Relaxed structures from a DFT study of interstitial Cu in HfO2 (P21/c)

They can include metastable forms and reference structures, such as a clean host or a free molecule. Learned potentials proposed many of the starting structures, and made any amorphous part.

A periodic cell (CuHf48O96, charge +2, net moment 1 μB), relaxed in HSE06:
145
Lattice="-4.2463 10.3485 -5.2284 4.2463 10.3485 5.2284 11.134 -5.1742 -5.2284" pbc="T T T"
Hf 7.73 7.613 -8.932
O 6.184 6.443 -7.905
O 6.682 3.941 -7.698
O 6.695 9.083 -7.733
O 8.542 1.728 -7.054
O 8.513 6.819 -7.037
O 3.379 6.904 -7.032
Hf 5.082 2.786 -6.758
Hf 0.012 7.943 -6.804
Hf 5.083 7.999 -6.756
Hf 7.342 0.215 -6.321
Hf 2.216 5.378 -6.322
Hf 7.334 10.567 -6.306
Hf 7.103 5.402 -6.162
O 9.015 4.346 -6.117
O 9.061 -0.868 -6.032
O 3.946 4.312 -6.017
O 9.042 9.441 -6.023
O -1.149 9.465 -6.036
O 3.963 9.517 -6.05
O 5.777 1.347 -5.35
O 10.883 6.506 -5.367
O 0.678 11.66 -5.381
O 10.943 -3.837 -5.308
O 10.904 1.321 -5.341
O 0.642 6.495 -5.348
O 5.668 6.55 -5.272
O 5.768 11.694 -5.343
O 10.896 11.676 -5.334
O 1.221 8.973 -5.185
O 6.211 3.862 -5.075
O 6.247 9.027 -5.109
O 8.083 0.884 -4.439
O 2.926 6.006 -4.407
O 8.038 6.058 -4.42
O 2.943 11.211 -4.44
O 8.087 11.227 -4.434
Hf -0.214 10.121 -4.294
O -2.126 11.177 -4.339
Hf 9.786 -0.2 -4.146
Hf 4.62 4.948 -4.076
Hf 9.799 4.995 -4.148
Hf 4.673 10.144 -4.135
Hf 9.791 10.124 -4.141
Hf 9.789 15.31 -4.13
Hf 6.905 2.378 -3.702
Hf 12.031 2.373 -3.697
Hf 1.805 7.524 -3.7
Hf 6.877 7.58 -3.653
Hf 12.034 7.553 -3.704
Hf 1.807 12.736 -3.698
Hf 6.893 12.722 -3.708
Hf 12 12.692 -3.707
O 8.628 3.481 -3.458
O 8.619 -1.703 -3.416
O 3.466 3.442 -3.388
O 3.51 8.619 -3.424
O 8.608 8.64 -3.404
O -1.624 8.704 -3.419
O -1.653 13.795 -3.402
O 3.503 13.811 -3.411
O 8.621 13.806 -3.414
O 0.207 11.581 -2.758
O 5.341 1.262 -2.742
O 10.458 1.257 -2.73
O 0.193 6.439 -2.723
O 5.316 6.422 -2.691
O 10.451 6.434 -2.745
O 5.324 11.604 -2.725
O 10.46 11.608 -2.732
O 5.336 16.777 -2.744
O 0.705 9.079 -2.551
Cu -2.122 10.349 -2.614
O 5.82 -1.248 -2.537
O 0.677 3.917 -2.497
O 5.794 3.912 -2.486
O 10.94 3.932 -2.52
O 5.8 9.094 -2.484
O 10.932 9.097 -2.511
O 0.675 14.263 -2.495
O 5.811 14.267 -2.503
O 2.507 1.693 -1.769
O 7.669 1.732 -1.84
O 12.769 1.71 -1.815
O 2.516 6.877 -1.812
O 7.637 6.895 -1.797
O 12.773 6.889 -1.82
O 2.514 12.065 -1.814
O 7.632 12.06 -1.816
O 2.528 17.231 -1.824
Hf -0.896 2.801 -1.53
Hf 4.23 2.796 -1.526
Hf 9.383 2.82 -1.542
Hf -0.841 7.91 -1.525
Hf 4.233 7.969 -1.511
Hf 9.361 7.982 -1.525
Hf 4.243 13.149 -1.52
Hf -0.865 13.18 -1.521
Hf 6.516 0.226 -1.152
Hf 1.336 0.179 -1.08
Hf 1.349 5.374 -1.082
Hf 6.461 5.386 -1.075
Hf 11.597 5.391 -1.09
Hf 1.346 10.562 -1.098
Hf 6.454 10.561 -1.073
Hf 1.345 15.747 -1.087
O 3.052 4.29 -0.789
O 8.184 4.297 -0.809
O 13.321 4.308 -0.791
O 3.038 9.463 -0.797
O 8.179 9.484 -0.803
O 3.049 14.644 -0.793
O 4.882 6.497 -0.095
O 10.027 6.508 -0.122
O 4.876 11.673 -0.102
O 5.358 3.827 0.123
O 10.505 3.849 0.103
O 0.231 3.853 0.114
O 0.192 9.011 0.081
O 5.355 9.015 0.123
O 10.5 9.025 0.095
O 0.239 14.195 0.106
O 5.368 14.177 0.115
O 0.252 19.365 0.14
O 2.074 6.042 0.804
O 7.203 6.038 0.803
O 12.343 6.059 0.798
O 2.061 11.215 0.792
O 7.198 11.225 0.81
O 2.094 16.43 0.795
Hf 3.793 4.959 1.093
Hf 8.928 4.961 1.073
Hf 3.785 10.132 1.091
Hf 8.921 10.137 1.076
Hf 3.801 15.304 1.078
Hf 6.021 7.54 1.525
Hf 11.149 7.554 1.511
Hf 5.999 12.703 1.543
O 2.609 8.634 1.82
O 7.744 8.628 1.797
O 2.613 13.813 1.815
O 4.449 6.425 2.512
O 4.441 11.59 2.521
O 4.931 9.089 2.746
Hf 3.348 7.97 3.705

A periodic cell (CuHf48O96, charge +1), relaxed in HSE06:
145
Lattice="-4.2463 10.3485 -5.2284 4.2463 10.3485 5.2284 11.134 -5.1742 -5.2284" pbc="T T T"
Hf 7.772 7.546 -8.924
O 6.219 6.425 -7.946
O 6.69 3.921 -7.725
O 6.691 9.082 -7.72
O 8.532 1.71 -7.044
O 3.401 6.879 -7.047
O 8.552 6.888 -7.025
Hf 5.112 2.799 -6.757
Hf -0.008 7.98 -6.756
Hf 5.109 7.976 -6.752
Hf 7.346 0.215 -6.314
Hf 2.212 5.388 -6.316
Hf 7.332 5.372 -6.32
Hf 2.209 10.554 -6.321
Hf 7.347 10.556 -6.312
O 9.052 -0.881 -6.025
O 3.926 4.291 -6.026
O 9.057 4.292 -6.003
O -1.197 9.475 -6.022
O 3.927 9.468 -6.025
O 9.074 9.453 -6.032
O 10.863 6.544 -5.351
O 0.647 11.681 -5.351
O 10.893 -3.839 -5.333
O 5.765 1.323 -5.347
O 10.895 1.329 -5.337
O 0.645 6.509 -5.344
O 5.761 6.504 -5.33
O 5.775 11.668 -5.333
O 10.901 11.688 -5.341
O 6.244 3.832 -5.124
O 1.119 9.019 -5.114
O 6.234 9.013 -5.099
Cu 9.246 7.45 -4.627
O 8.076 0.864 -4.43
O 2.953 6.047 -4.427
O -2.167 11.234 -4.423
O 2.96 11.22 -4.436
O 8.109 11.244 -4.45
O 8 5.951 -4.346
Hf 9.838 10.185 -4.16
Hf 9.797 -0.217 -4.138
Hf 9.808 4.846 -4.103
Hf 4.66 4.94 -4.147
Hf -0.451 10.139 -4.149
Hf 4.662 10.138 -4.14
Hf 9.798 15.307 -4.141
Hf 6.882 2.356 -3.703
Hf 12.041 2.35 -3.696
Hf 1.774 7.547 -3.705
Hf 12.051 7.569 -3.696
Hf 1.8 12.726 -3.732
Hf 6.905 12.719 -3.697
Hf 12.042 12.735 -3.699
Hf 6.761 7.55 -3.643
O -1.633 13.833 -3.45
O 8.62 -1.715 -3.409
O 8.625 3.403 -3.406
O 3.488 3.451 -3.419
O 3.49 8.633 -3.409
O -1.636 8.653 -3.401
O 8.53 8.721 -3.378
O 3.51 13.802 -3.429
O 8.619 13.814 -3.408
O 10.461 1.242 -2.717
O 5.321 1.252 -2.732
O 0.198 6.436 -2.73
O 5.279 6.416 -2.706
O 10.44 6.408 -2.74
O 0.216 11.626 -2.749
O 5.332 11.597 -2.723
O 10.47 11.614 -2.73
O 5.331 16.779 -2.73
O 0.721 14.305 -2.559
O 5.808 -1.258 -2.504
O 0.675 3.92 -2.499
O 5.81 3.914 -2.515
O 10.93 3.893 -2.49
O 0.677 9.109 -2.497
O 5.779 9.08 -2.481
O 10.902 9.089 -2.514
O 5.81 14.264 -2.498
O 2.511 1.714 -1.814
O 7.634 1.703 -1.809
O 12.786 1.69 -1.825
O 2.494 6.899 -1.807
O 7.625 6.9 -1.814
O 12.762 6.891 -1.82
O 7.649 12.046 -1.82
O 2.511 12.071 -1.823
O 2.526 17.25 -1.822
Hf -0.82 13.198 -1.661
Hf -0.891 2.803 -1.52
Hf 4.231 2.801 -1.535
Hf 9.356 2.774 -1.506
Hf -0.887 7.973 -1.53
Hf 4.198 7.98 -1.503
Hf 9.35 7.982 -1.494
Hf 4.237 13.153 -1.529
Hf 1.334 0.219 -1.081
Hf 1.328 5.385 -1.09
Hf 6.468 5.378 -1.086
Hf 11.589 5.384 -1.084
Hf 1.337 10.574 -1.091
Hf 6.452 10.569 -1.076
Hf 1.356 15.756 -1.094
O 3.059 4.314 -0.821
O 8.187 4.3 -0.811
O 13.3 4.296 -0.798
O 3.033 9.489 -0.798
O 8.16 9.462 -0.787
O 3.064 14.659 -0.81
O 4.892 6.511 -0.112
O 10.013 6.507 -0.118
O 4.879 11.683 -0.111
O 0.237 3.842 0.118
O 5.375 3.843 0.087
O 10.494 3.839 0.117
O 0.242 9.013 0.122
O 5.344 9.024 0.123
O 10.485 9.014 0.11
O 0.292 14.225 0.076
O 5.366 14.192 0.116
O 0.238 19.371 0.117
O 7.203 6.046 0.798
O 2.088 6.055 0.785
O 12.33 6.051 0.793
O 2.058 11.232 0.791
O 7.196 11.227 0.797
O 2.09 16.419 0.789
Hf 3.816 4.991 1.05
Hf 8.926 4.962 1.086
Hf 3.787 10.143 1.097
Hf 8.914 10.135 1.087
Hf 3.801 15.318 1.082
Hf 11.15 7.546 1.53
Hf 6.025 7.556 1.528
Hf 6.012 12.722 1.53
O 2.603 8.645 1.818
O 7.737 8.644 1.817
O 2.61 13.826 1.819
O 4.451 6.446 2.498
O 4.436 11.61 2.505
O 4.923 9.102 2.731
Hf 3.357 7.982 3.697

A periodic cell (CuHf48O96, charge -1), relaxed in HSE06:
145
Lattice="-4.2463 10.3485 -5.2284 4.2463 10.3485 5.2284 11.134 -5.1742 -5.2284" pbc="T T T"
Hf 7.786 7.536 -8.964
O 6.231 6.408 -7.964
O 6.926 9.012 -7.809
O 6.681 3.905 -7.719
O 8.567 6.827 -7.075
O 3.403 6.872 -7.086
O 8.518 1.702 -7.044
Hf 5.114 2.793 -6.757
Hf -0.033 7.958 -6.758
Hf 5.127 8.057 -6.847
Hf 7.259 10.54 -6.378
Hf 7.352 0.204 -6.302
Hf 2.231 5.408 -6.334
Hf 7.334 5.403 -6.323
Hf 2.072 10.523 -6.228
O 9.063 -0.859 -6.034
O 3.934 4.297 -6.033
O 9.045 4.277 -6.006
O 9.033 9.444 -6.03
O -1.203 9.466 -6.036
O 3.656 9.223 -5.795
O 10.881 -3.854 -5.355
O 10.931 1.335 -5.371
O 0.652 6.504 -5.352
O 5.763 1.331 -5.33
O 5.787 6.521 -5.346
O 10.899 6.51 -5.339
O 0.588 11.689 -5.314
O 5.716 11.717 -5.331
O 10.895 11.67 -5.334
O 6.244 3.839 -5.108
O 1.04 9.015 -5.074
O 6.21 9.038 -5.097
O 8.05 11.22 -4.46
O 8.085 0.893 -4.418
O 2.97 6.073 -4.443
O 8.096 6.072 -4.44
O -2.177 11.187 -4.449
O 2.929 11.225 -4.41
Hf 4.682 4.978 -4.156
Hf 9.761 10.136 -4.164
Hf 9.832 -0.207 -4.088
Hf 9.8 4.971 -4.145
Hf -0.495 10.124 -4.105
Hf 4.64 10.1 -4.097
Hf 9.8 15.302 -4.137
Hf 6.884 2.376 -3.7
Hf 12.099 2.388 -3.746
Hf 1.775 7.545 -3.688
Hf 6.886 7.548 -3.716
Hf 12.021 7.563 -3.699
Hf 1.768 12.725 -3.682
Hf 6.899 12.711 -3.711
Hf 12.011 12.706 -3.693
O 8.701 -1.891 -3.577
O -1.571 13.754 -3.455
O 3.494 3.474 -3.42
O 8.599 3.479 -3.395
O -1.657 8.627 -3.395
O 8.593 8.652 -3.405
O 3.491 13.816 -3.411
O 8.624 13.787 -3.42
O 3.441 8.677 -3.3
O 10.598 1.41 -2.799
O 5.31 1.249 -2.714
O 0.207 6.429 -2.746
O 5.319 6.437 -2.728
O 10.446 6.461 -2.736
O 0.218 11.587 -2.713
O 5.321 11.597 -2.719
O 10.441 11.598 -2.726
O 5.311 16.768 -2.733
O 5.79 -1.266 -2.489
O 0.684 3.921 -2.525
O 5.806 3.925 -2.501
O 10.938 3.979 -2.51
O 0.663 9.081 -2.474
O 5.789 9.086 -2.486
O 10.922 9.098 -2.499
O 0.692 14.261 -2.488
O 5.813 14.266 -2.509
Cu 8.771 0.21 -1.806
O 2.515 1.717 -1.819
O 12.807 1.698 -1.823
O 2.52 6.868 -1.815
O 7.639 6.886 -1.824
O 12.766 6.904 -1.807
O 2.529 12.057 -1.805
O 7.641 12.05 -1.821
O 2.513 17.22 -1.818
O 7.583 1.75 -1.745
Hf -0.895 2.823 -1.518
Hf 4.228 2.812 -1.533
Hf 9.399 2.873 -1.537
Hf -0.9 7.969 -1.512
Hf 4.223 7.976 -1.494
Hf 9.358 7.981 -1.534
Hf -0.912 13.149 -1.533
Hf 4.243 13.156 -1.53
Hf 1.331 0.209 -1.094
Hf 1.329 5.374 -1.097
Hf 6.461 5.397 -1.089
Hf 11.602 5.403 -1.094
Hf 1.331 10.566 -1.076
Hf 6.46 10.563 -1.083
Hf 1.325 15.729 -1.079
O 3.067 4.304 -0.811
O 8.185 4.323 -0.803
O 13.312 4.303 -0.807
O 3.035 9.461 -0.756
O 8.169 9.468 -0.791
O 3.048 14.643 -0.799
O 4.897 6.5 -0.105
O 10.015 6.511 -0.122
O 4.894 11.684 -0.113
O 0.276 3.827 0.064
O 5.38 3.838 0.112
O 10.496 3.848 0.101
O 0.237 9.035 0.118
O 5.364 9.02 0.123
O 10.488 9.021 0.121
O 0.23 14.198 0.117
O 5.37 14.192 0.103
O 0.237 19.355 0.123
O 2.111 6.042 0.78
O 12.295 5.975 0.806
O 7.206 6.053 0.797
O 2.078 11.238 0.81
O 7.205 11.225 0.799
O 2.084 16.405 0.794
Hf 3.804 4.942 1.087
Hf 8.923 4.963 1.088
Hf 8.919 10.125 1.093
Hf 3.804 10.152 1.1
Hf 3.798 15.308 1.077
Hf 6.013 7.543 1.532
Hf 11.163 7.523 1.511
Hf 6.024 12.729 1.524
O 7.729 8.631 1.814
O 2.646 8.662 1.836
O 2.608 13.824 1.816
O 4.454 6.42 2.503
O 4.453 11.615 2.498
O 4.943 9.09 2.733
Hf 3.345 7.965 3.711

A periodic cell (CuHf48O96, charge +2, net moment 1 μB), relaxed in DD-r2SCAN (22% exact exchange):
145
Lattice="-4.2408 10.328 -5.2028 4.2408 10.328 5.2028 11.0645 -5.164 -5.2028" pbc="T T T"
Hf 7.666 7.598 -8.892
O 6.126 6.428 -7.862
O 6.636 3.937 -7.663
O 6.647 9.066 -7.698
O 8.467 1.741 -7.002
O 8.449 6.806 -6.998
O 3.326 6.912 -6.977
Hf -0.008 7.924 -6.77
Hf 5.039 2.778 -6.723
Hf 5.039 7.98 -6.721
Hf 7.286 0.21 -6.29
Hf 2.184 5.364 -6.291
Hf 7.277 10.543 -6.275
O 8.959 4.347 -6.089
Hf 7.048 5.389 -6.13
O 9.013 -0.846 -6.019
O 3.925 4.328 -6.007
O 8.99 9.436 -6.009
O -1.151 9.462 -6.023
O 3.943 9.521 -6.04
O 0.656 11.642 -5.352
O 10.865 -3.828 -5.278
O 5.727 1.345 -5.319
O 10.828 1.321 -5.309
O 0.617 6.486 -5.317
O 10.807 6.494 -5.336
O 5.717 11.672 -5.311
O 10.82 11.655 -5.303
O 5.619 6.538 -5.241
O 1.204 8.954 -5.164
O 6.167 3.85 -5.053
O 6.206 9.006 -5.087
O 8.016 0.86 -4.396
O 2.881 5.971 -4.365
O 7.974 6.03 -4.381
O 2.898 11.164 -4.398
O 8.02 11.185 -4.394
Hf -0.224 10.103 -4.274
O -2.136 11.145 -4.315
Hf 9.728 -0.197 -4.123
Hf 4.584 4.942 -4.054
Hf 9.739 4.986 -4.125
Hf 4.639 10.128 -4.113
Hf 9.732 10.107 -4.12
Hf 9.73 15.283 -4.109
Hf 6.858 2.376 -3.683
Hf 11.96 2.371 -3.68
Hf 1.784 7.512 -3.684
Hf 11.961 7.541 -3.687
Hf 1.784 12.714 -3.682
Hf 6.847 12.7 -3.689
Hf 11.929 12.671 -3.687
Hf 6.831 7.568 -3.634
O 8.587 3.454 -3.455
O 8.582 -1.722 -3.416
O 3.455 3.414 -3.391
O 3.498 8.58 -3.427
O 8.569 8.603 -3.403
O -1.625 8.686 -3.407
O -1.644 13.751 -3.402
O 3.49 13.761 -3.414
O 8.584 13.758 -3.414
O 5.3 1.257 -2.724
O 10.392 1.252 -2.711
O 0.177 6.426 -2.706
O 5.275 6.407 -2.673
O 10.385 6.42 -2.725
O 0.187 11.555 -2.741
O 5.284 11.58 -2.706
O 10.395 11.585 -2.713
O 5.296 16.741 -2.725
Cu -2.121 10.328 -2.601
O 5.789 -1.243 -2.529
O 0.672 3.912 -2.491
O 5.764 3.907 -2.477
O 10.885 3.926 -2.512
O 0.698 9.064 -2.543
O 5.768 9.079 -2.476
O 10.877 9.082 -2.503
O 0.669 14.235 -2.489
O 5.78 14.24 -2.496
O 12.687 1.725 -1.788
O 7.609 1.75 -1.81
O 2.482 6.886 -1.785
O 7.579 6.902 -1.768
O 12.69 6.896 -1.792
O 2.48 12.062 -1.788
O 7.574 12.059 -1.787
O 2.495 17.217 -1.799
O 2.477 1.71 -1.747
Hf -0.896 2.793 -1.522
Hf 4.206 2.788 -1.519
Hf 9.333 2.811 -1.532
Hf -0.843 7.894 -1.513
Hf 4.208 7.951 -1.503
Hf 9.311 7.963 -1.516
Hf -0.865 13.149 -1.515
Hf 4.217 13.12 -1.512
Hf 1.325 0.178 -1.077
Hf 6.48 0.222 -1.148
Hf 1.336 5.361 -1.078
Hf 6.424 5.372 -1.069
Hf 11.535 5.377 -1.086
Hf 1.334 10.537 -1.093
Hf 6.417 10.538 -1.068
Hf 1.332 15.713 -1.082
O 3.048 4.304 -0.806
O 8.155 4.31 -0.823
O 13.267 4.319 -0.805
O 3.036 9.467 -0.812
O 8.15 9.487 -0.818
O 3.044 14.635 -0.808
O 4.851 6.488 -0.09
O 9.97 6.496 -0.116
O 4.844 11.653 -0.097
O 0.236 3.843 0.107
O 5.337 3.819 0.117
O 10.46 3.839 0.098
O 0.199 8.992 0.077
O 5.334 8.996 0.117
O 10.454 9.004 0.091
O 5.347 14.148 0.109
O 0.244 14.165 0.101
O 0.257 19.326 0.135
O 2.051 6.011 0.817
O 7.154 6.005 0.819
O 12.269 6.025 0.813
O 2.038 11.173 0.806
O 7.15 11.182 0.824
O 2.075 16.384 0.807
Hf 3.778 4.954 1.088
Hf 8.888 4.954 1.069
Hf 3.77 10.115 1.087
Hf 8.881 10.12 1.07
Hf 3.787 15.277 1.073
Hf 5.993 7.529 1.517
Hf 11.097 7.541 1.504
Hf 5.972 12.681 1.533
O 2.615 8.596 1.793
O 7.726 8.59 1.769
O 2.617 13.767 1.789
O 4.428 6.41 2.504
O 4.42 11.566 2.513
O 4.92 9.072 2.726
Hf 3.344 7.951 3.688

A periodic cell (CuHf48O96, charge +1), relaxed in DD-r2SCAN (22% exact exchange):
145
Lattice="-4.2408 10.328 -5.2028 4.2408 10.328 5.2028 11.0645 -5.164 -5.2028" pbc="T T T"
Hf 7.71 7.535 -8.879
O 6.163 6.41 -7.899
O 6.642 3.914 -7.691
O 6.644 9.066 -7.685
O 8.455 1.727 -6.99
O 3.351 6.886 -6.992
O 8.482 6.895 -6.965
Hf 5.069 2.789 -6.723
Hf -0.023 7.961 -6.722
Hf 5.068 7.956 -6.717
Hf 7.29 0.21 -6.284
Hf 2.182 5.373 -6.285
Hf 7.277 5.356 -6.286
Hf 2.18 10.529 -6.291
Hf 7.292 10.532 -6.281
O 9.006 -0.859 -6.013
O 3.906 4.303 -6.014
O 9.009 4.304 -5.989
O -1.192 9.477 -6.011
O 3.908 9.471 -6.014
O 9.025 9.453 -6.019
O 10.82 -3.83 -5.3
O 5.717 1.322 -5.315
O 10.82 1.327 -5.305
O 0.621 6.497 -5.312
O 5.712 6.493 -5.297
O 10.792 6.528 -5.322
O 5.726 11.646 -5.301
O 0.624 11.658 -5.321
O 10.827 11.666 -5.31
O 6.206 3.822 -5.103
O 1.107 8.997 -5.094
O 6.196 8.992 -5.077
Cu 9.154 7.424 -4.656
O 8.009 0.84 -4.389
O 2.911 6.012 -4.384
O -2.183 11.19 -4.381
O 2.918 11.173 -4.394
O 8.043 11.201 -4.409
O 7.938 5.922 -4.304
Hf 9.74 -0.214 -4.117
Hf 9.751 4.843 -4.082
Hf 4.627 4.933 -4.125
Hf -0.458 10.121 -4.128
Hf 4.63 10.12 -4.118
Hf 9.777 10.164 -4.138
Hf 9.742 15.28 -4.119
Hf 11.97 2.349 -3.678
Hf 6.839 2.355 -3.684
Hf 1.753 7.535 -3.686
Hf 11.978 7.554 -3.68
Hf 1.783 12.702 -3.716
Hf 6.86 12.697 -3.678
Hf 11.971 12.711 -3.681
Hf 6.716 7.537 -3.622
O -1.617 13.784 -3.451
O 8.585 -1.734 -3.41
O 3.477 3.422 -3.42
O 8.59 3.375 -3.408
O -1.622 8.614 -3.402
O 3.48 8.592 -3.41
O 8.49 8.683 -3.376
O 3.502 13.751 -3.432
O 8.582 13.766 -3.408
O 5.283 1.247 -2.714
O 10.396 1.237 -2.698
O 0.183 6.419 -2.711
O 5.239 6.4 -2.686
O 10.373 6.397 -2.724
O 0.205 11.599 -2.733
O 5.292 11.572 -2.704
O 10.404 11.587 -2.712
O 5.292 16.743 -2.711
O 0.722 14.28 -2.552
O 5.781 -1.253 -2.497
O 0.671 3.913 -2.491
O 5.782 3.908 -2.507
O 10.878 3.889 -2.483
O 0.674 9.091 -2.49
O 5.748 9.065 -2.471
O 10.848 9.072 -2.509
O 5.782 14.238 -2.49
O 2.479 1.731 -1.785
O 7.578 1.722 -1.779
O 12.704 1.708 -1.798
O 2.461 6.907 -1.777
O 7.568 6.905 -1.785
O 12.68 6.897 -1.794
O 7.593 12.043 -1.792
O 2.479 12.069 -1.795
O 2.494 17.238 -1.792
Hf -0.808 13.171 -1.655
Hf -0.89 2.793 -1.512
Hf 4.209 2.791 -1.526
Hf 9.309 2.766 -1.498
Hf -0.885 7.953 -1.521
Hf 4.174 7.961 -1.494
Hf 9.302 7.962 -1.488
Hf 4.214 13.123 -1.52
Hf 1.324 0.214 -1.075
Hf 1.317 5.37 -1.085
Hf 6.433 5.363 -1.081
Hf 11.528 5.371 -1.079
Hf 1.326 10.549 -1.086
Hf 6.416 10.544 -1.07
Hf 1.347 15.723 -1.089
O 3.058 4.327 -0.836
O 8.161 4.313 -0.826
O 13.249 4.308 -0.811
O 3.033 9.492 -0.812
O 8.134 9.463 -0.8
O 3.063 14.651 -0.825
O 4.864 6.5 -0.106
O 9.959 6.495 -0.111
O 4.849 11.662 -0.104
O 0.245 3.831 0.114
O 5.356 3.832 0.082
O 10.451 3.829 0.112
O 0.249 8.992 0.117
O 5.326 9.004 0.119
O 10.443 8.993 0.103
O 0.294 14.189 0.07
O 5.347 14.161 0.111
O 0.244 19.33 0.113
O 2.066 6.02 0.801
O 7.156 6.011 0.814
O 12.259 6.018 0.807
O 2.036 11.188 0.806
O 7.15 11.182 0.813
O 2.068 16.364 0.805
Hf 3.803 4.985 1.045
Hf 8.889 4.956 1.082
Hf 3.774 10.125 1.093
Hf 8.877 10.118 1.082
Hf 3.787 15.289 1.078
Hf 6 7.544 1.52
Hf 11.1 7.534 1.523
Hf 5.986 12.699 1.523
O 2.612 8.606 1.79
O 7.722 8.604 1.79
O 2.618 13.775 1.792
O 4.431 6.43 2.491
O 4.416 11.584 2.499
O 4.915 9.085 2.714
Hf 3.354 7.962 3.68

A periodic cell (CuHf48O96, charge -1), relaxed in DD-r2SCAN (22% exact exchange):
145
Lattice="-4.2408 10.328 -5.2028 4.2408 10.328 5.2028 11.0645 -5.164 -5.2028" pbc="T T T"
Hf 7.723 7.523 -8.922
O 6.173 6.395 -7.921
O 6.878 9 -7.775
O 6.631 3.9 -7.688
O 8.441 1.721 -6.994
O 8.493 6.833 -7.024
O 3.357 6.874 -7.044
Hf 5.08 8.044 -6.819
Hf 5.07 2.786 -6.724
Hf -0.049 7.94 -6.724
Hf 7.297 0.203 -6.274
Hf 2.201 5.396 -6.305
Hf 7.276 5.391 -6.293
Hf 7.208 10.517 -6.347
Hf 2.043 10.499 -6.197
O 9.016 -0.836 -6.028
O 3.911 4.308 -6.02
O 8.995 4.288 -5.995
O 8.986 9.446 -6.017
O -1.198 9.471 -6.027
O 3.623 9.21 -5.763
O 10.807 -3.845 -5.324
O 5.711 1.332 -5.299
O 10.855 1.335 -5.338
O 0.628 6.493 -5.322
O 5.736 6.512 -5.316
O 10.824 6.5 -5.309
O 10.82 11.65 -5.303
O 0.565 11.668 -5.283
O 5.662 11.688 -5.308
O 6.205 3.831 -5.089
O 1.023 8.993 -5.052
O 6.17 9.021 -5.08
O 8.021 0.877 -4.389
O 2.932 6.048 -4.407
O 8.028 6.042 -4.402
O -2.195 11.143 -4.408
O 2.89 11.19 -4.373
O 7.983 11.178 -4.42
Hf 9.772 -0.206 -4.069
Hf 4.649 4.973 -4.136
Hf 9.741 4.966 -4.126
Hf -0.503 10.107 -4.083
Hf 4.606 10.081 -4.073
Hf 9.704 10.119 -4.142
Hf 9.742 15.277 -4.117
Hf 6.838 2.374 -3.684
Hf 12.023 2.387 -3.726
Hf 1.754 7.535 -3.668
Hf 6.838 7.538 -3.699
Hf 11.95 7.552 -3.682
Hf 1.747 12.705 -3.665
Hf 6.852 12.688 -3.695
Hf 11.94 12.686 -3.676
O 8.666 -1.909 -3.588
O -1.559 13.706 -3.457
O 3.481 3.45 -3.42
O 8.559 3.457 -3.393
O -1.644 8.59 -3.398
O 8.554 8.616 -3.406
O 8.585 13.74 -3.423
O 3.477 13.772 -3.41
O 3.425 8.644 -3.289
O 10.53 1.405 -2.777
O 5.273 1.246 -2.695
O 0.192 6.416 -2.727
O 5.278 6.424 -2.708
O 10.381 6.445 -2.718
O 0.203 11.563 -2.695
O 5.282 11.574 -2.701
O 10.376 11.573 -2.709
O 5.272 16.735 -2.716
O 5.763 -1.262 -2.481
O 0.68 3.917 -2.518
O 5.778 3.918 -2.493
O 10.887 3.971 -2.505
O 0.659 9.066 -2.465
O 5.761 9.07 -2.478
O 10.866 9.081 -2.494
O 0.686 14.237 -2.481
O 5.784 14.241 -2.503
Cu 8.719 0.208 -1.804
O 2.484 1.736 -1.791
O 12.725 1.716 -1.793
O 2.487 6.875 -1.784
O 7.582 6.891 -1.798
O 12.683 6.912 -1.779
O 7.584 12.047 -1.796
O 2.498 12.054 -1.778
O 2.481 17.209 -1.791
O 7.542 1.749 -1.73
Hf -0.894 2.814 -1.51
Hf 4.204 2.805 -1.523
Hf 9.351 2.865 -1.531
Hf -0.899 7.95 -1.505
Hf 4.199 7.957 -1.483
Hf 9.308 7.962 -1.526
Hf -0.909 13.12 -1.526
Hf 4.22 13.128 -1.522
Hf 1.32 0.207 -1.09
Hf 1.317 5.361 -1.09
Hf 6.424 5.383 -1.084
Hf 11.542 5.389 -1.09
Hf 1.321 10.543 -1.07
Hf 6.424 10.54 -1.077
Hf 1.314 15.696 -1.073
O 3.064 4.318 -0.824
O 8.154 4.33 -0.815
O 13.261 4.317 -0.824
O 3.034 9.465 -0.767
O 8.141 9.47 -0.804
O 3.046 14.636 -0.813
O 4.867 6.489 -0.098
O 9.959 6.499 -0.117
O 4.864 11.664 -0.107
O 0.281 3.816 0.059
O 5.36 3.83 0.107
O 10.45 3.835 0.093
O 0.241 9.015 0.112
O 5.346 9.001 0.119
O 10.443 9.003 0.114
O 0.236 14.168 0.112
O 5.353 14.164 0.097
O 0.242 19.316 0.116
O 12.221 5.94 0.818
O 2.085 6.008 0.798
O 7.16 6.022 0.811
O 2.055 11.194 0.827
O 7.159 11.185 0.814
O 2.062 16.353 0.808
Hf 3.789 4.937 1.083
Hf 8.885 4.957 1.082
Hf 3.789 10.135 1.097
Hf 8.881 10.109 1.088
Hf 3.785 15.281 1.072
Hf 5.987 7.532 1.525
Hf 11.113 7.511 1.5
Hf 5.998 12.709 1.516
O 2.656 8.62 1.806
O 7.712 8.595 1.787
O 2.616 13.774 1.788
O 4.433 6.406 2.497
O 4.433 11.591 2.492
O 4.934 9.076 2.715
Hf 3.343 7.947 3.693
